Relaxed surfaces of PdAlTe2 (P2/m)

Miller indices refer to the conventional cell with roughly a = 7.3 Å, b = 4.0 Å, c = 7.7 Å, beta = 112.5°. A slab's termination, or an adsorbate's site, needn't be the most stable one. Unless it was free, the lattice is the bulk crystal's, which may come from another functional.

A (001) slab (4 Al, 4 Pd and 8 Te atoms), relaxed in r2SCAN+rVV10:
16
Lattice="3.9932 0 0 0 7.2981 0 0 0 25.6884" pbc="T T F"
Te 0 0.557 7.114
Te 1.997 4.099 7.348
Al 1.997 6.565 8.357
Pd 0 2.889 8.745
Pd 0 0.079 9.754
Al 1.997 3.697 10.111
Te 1.997 6.169 11.122
Te 0 2.398 11.382
Te 0 4.9 14.307
Te 1.997 1.129 14.567
Al 1.997 3.601 15.578
Pd 0 7.219 15.935
Pd 0 4.409 16.943
Al 1.997 0.733 17.331
Te 1.997 3.199 18.34
Te 0 6.741 18.575
